Relaxed surfaces of YRhTe (F-43m)

Miller indices refer to the conventional cell with roughly a = 6.5 Å. A slab's termination, or an adsorbate's site, needn't be the most stable one. Unless it was free, the lattice is the bulk crystal's, which may come from another functional.

A (110) slab (10 Rh, 10 Te and 10 Y atoms), relaxed in r2SCAN+rVV10 with the first 6 atoms held:
30
Lattice="4.5793 0 0 0 6.4761 0 0 0 35.9067" pbc="T T F"
Y 0 0 16.809
Rh 2.29 1.619 16.809
Te 0 3.238 16.809
Te 2.29 0 19.098
Y 2.29 3.238 19.098
Rh 0 4.857 19.098
Te 0 3.285 7.533
Y 0 0.024 7.708
Rh 2.29 1.572 7.882
Y 2.29 3.236 9.901
Rh 0 4.937 9.966
Te 2.29 6.446 9.953
Y 0 0.02 12.24
Rh 2.29 1.626 12.234
Te 0 3.245 12.219
Te 2.29 -0.001 14.519
Y 2.29 3.239 14.518
Rh 0 4.86 14.529
Y 0 0.001 21.389
Rh 2.29 1.622 21.378
Te 0 3.237 21.388
Te 2.29 0.007 23.687
Y 2.29 3.258 23.667
Rh 0 4.864 23.673
Rh 2.29 1.699 25.94
Te 0 3.208 25.954
Y 0 6.474 26.006
Rh 0 4.81 28.025
Y 2.29 3.262 28.198
Te 2.29 0.046 28.374
